Relaxed surfaces of Te2O5 (P21)

Miller indices refer to the conventional cell with roughly a = 5.4 Å, b = 4.7 Å, c = 8.0 Å, beta = 104.8°. A slab's termination, or an adsorbate's site, needn't be the most stable one. Unless it was free, the lattice is the bulk crystal's, which may come from another functional.

A (001) slab (20 O and 8 Te atoms), relaxed in r2SCAN+D3(BJ):
28
Lattice="4.7018 0 0 0 5.3899 0 0 0 29.5215" pbc="T T F"
O 2.843 0.382 7.09
Te 4.367 5.286 7.875
O 3.768 3.926 9.142
O 4.347 1.284 9.233
O 1.697 2.627 10.146
O 1.684 5.303 10.111
Te 2.886 3.952 10.816
Te 0.556 1.281 10.919
O 4.047 2.626 11.585
O 4.02 5.319 11.61
O 1.978 4.017 12.502
O 1.396 1.301 12.588
Te 2.343 5.361 13.824
O 0.693 5.069 14.658
O 3.044 3.683 14.864
Te 4.694 3.392 15.698
O 3.746 2.062 16.933
O 4.329 4.736 17.019
O 1.696 0.737 17.936
O 1.67 3.434 17.912
Te 2.907 2.082 18.603
Te 0.535 4.8 18.705
O 4.048 0.736 19.375
O 4.035 3.449 19.41
O 1.996 2.079 20.289
O 1.417 4.827 20.38
Te 2.016 3.467 21.646
O 0.492 2.981 22.432

A (100) slab (20 O and 8 Te atoms), relaxed in r2SCAN+D3(BJ):
28
Lattice="4.7018 0 0 0 7.9391 0 0 0 25.0411" pbc="T T F"
O 2.241 7.515 6.909
O 3.798 1.385 8.18
Te 2.756 7.793 8.581
O 1.915 6.095 9.092
Te 4.636 2.905 9.19
O 2.97 3.746 9.324
O 1.587 0.844 9.739
O 4.011 7.212 9.97
O 0.643 4.233 10.668
Te 2.288 5.128 10.693
O 4.202 1.892 10.778
Te 0.423 0.298 11.253
O 1.303 6.668 11.681
O 1.497 1.419 12.408
O 3.848 7.896 12.634
O 3.654 2.647 13.36
Te 2.774 1.078 13.789
Te 4.639 4.187 14.348
O 1.851 7.423 14.263
O 2.994 5.082 14.373
O 1.66 2.103 15.071
O 3.938 0.532 15.302
O 0.619 5.569 15.717
O 4.265 3.22 15.949
Te 2.285 6.411 15.851
Te 0.406 1.522 16.46
O 1.447 7.93 16.861
O 4.592 1.8 18.132

A (102) slab (40 O and 16 Te atoms), relaxed in r2SCAN+D3(BJ):
56
Lattice="4.7018 0 0 0 14.931 0 0 0 24.8284" pbc="T T F"
O 2.959 12.565 6.51
Te 4.483 11.783 7.003
O 3.468 5.5 7.232
O 3.88 9.949 7.367
Te 0.478 6.746 7.562
O 1.838 8.266 7.593
O 3.267 4.199 7.793
Te 2.928 9.163 8.829
O 1.258 5.786 8.948
O 4.15 7.659 8.886
O 1.717 10.68 8.914
O 4.398 12.313 8.872
O 3.048 2.296 9.452
Te 2.461 4.247 9.596
O 0.745 3.455 9.737
Te 0.03 1.534 9.881
O 4.042 9.951 10.22
O 3.794 14.689 10.227
O 2.02 8.326 10.304
Te 0.604 11.452 10.329
O 1.759 12.991 10.377
O 4.118 12.262 11.609
Te 2.954 13.803 11.633
O 4.421 1.99 11.718
O 1.7 0.371 11.765
O 1.441 10.577 11.756
Te 2.37 8.79 12.123
O 3.063 6.816 12.153
Te 0.019 6.141 12.705
O 0.712 8.115 12.676
O 3.791 4.354 13.072
O 2.07 12.941 13.11
O 4.051 14.56 13.063
Te 0.603 1.128 13.196
O 1.767 2.669 13.219
O 4.11 1.94 14.451
Te 2.955 3.479 14.499
O 4.371 6.605 14.524
O 1.443 0.242 14.601
O 1.691 4.98 14.608
Te 2.381 13.397 14.948
O 3.096 11.476 15.092
Te 0.11 10.684 15.232
O 0.697 12.635 15.377
O 4.068 4.251 15.914
O 1.799 7.272 15.942
O 3.609 9.145 15.88
O 2.047 2.618 15.956
Te 0.577 5.768 15.999
O 0.916 10.732 17.035
O 4.189 6.665 17.235
Te 2.829 8.185 17.267
O 1.529 4.982 17.461
O 1.117 9.431 17.597
Te 2.132 3.148 17.826
O 0.608 2.366 18.319

A (101) slab (30 O and 12 Te atoms), relaxed in r2SCAN+D3(BJ):
42
Lattice="4.7018 0 0 0 10.6738 0 0 0 25.5548" pbc="T T F"
O 3.345 6.672 7.271
O 3.138 5.267 7.45
Te 0.375 7.782 7.924
O 1.707 9.249 8.356
O 2.94 2.98 8.542
O 3.728 0.3 8.615
Te 4.626 2.141 8.76
O 1.148 6.49 9.017
O 0.636 4.031 9.129
Te 2.351 4.833 9.207
O 4.031 8.313 9.431
Te 2.827 9.796 9.763
O 1.592 0.556 10.276
O 4.297 2.095 10.65
O 1.907 8.614 10.981
O 3.928 10.162 11.35
Te 0.493 0.892 11.857
O 1.65 2.385 12.272
O 3.03 6.678 12.314
O 3.692 4.053 12.551
Te 4.672 5.86 12.709
Te 2.321 8.559 12.846
O 1.342 10.366 13.004
O 0.679 7.741 13.241
O 4.001 1.361 13.283
Te 2.844 2.854 13.698
O 1.577 4.257 14.205
O 4.258 5.805 14.574
O 1.946 1.65 14.904
O 3.943 3.189 15.279
Te 0.476 4.623 15.792
O 1.68 6.106 16.124
Te 0 9.587 16.348
O 2.987 10.388 16.426
O 3.499 7.929 16.538
Te 2.275 1.604 16.794
O 1.377 3.445 16.94
O 0.589 0.765 17.013
O 4.058 5.17 17.199
Te 2.726 6.637 17.631
O 0.787 9.152 18.105
O 0.994 7.747 18.284

A (001) slab (30 O and 12 Te atoms), relaxed in r2SCAN+D3(BJ) with the first 18 atoms held:
42
Lattice="4.7018 0 0 0 5.3899 0 0 0 37.1975" pbc="T T F"
Te 2.342 5.382 13.857
O 0.703 5.08 14.716
O 3.054 3.673 14.806
Te 4.693 3.37 15.664
O 3.706 1.99 16.846
O 4.264 4.654 17.022
O 1.627 3.373 17.833
O 1.628 0.675 17.871
Te 2.856 2 18.504
Te 0.505 4.726 18.694
O 3.979 0.661 19.326
O 3.977 3.353 19.365
O 1.913 2.071 20.175
O 1.356 4.736 20.352
Te 2.342 3.355 21.533
O 0.703 3.053 22.392
O 3.054 1.646 22.482
Te 4.693 1.343 23.34
O 2.817 0.427 7.132
Te 4.34 5.329 7.917
O 3.741 3.96 9.177
O 4.316 1.317 9.282
O 1.66 5.343 10.146
O 1.665 2.662 10.185
Te 2.857 3.985 10.85
Te 0.531 1.314 10.965
O 4.015 2.658 11.626
O 3.993 5.349 11.653
O 1.933 4.063 12.523
O 1.366 1.334 12.638
O 3.717 0.002 24.559
O 4.284 2.663 24.674
O 1.642 1.377 25.545
O 1.664 4.068 25.571
Te 2.881 0.022 26.232
Te 0.506 2.74 26.348
O 4.016 4.064 27.012
O 4.01 1.383 27.051
O 1.965 0.019 27.916
O 1.39 2.765 28.02
Te 1.989 1.397 29.281
O 0.466 0.909 30.066
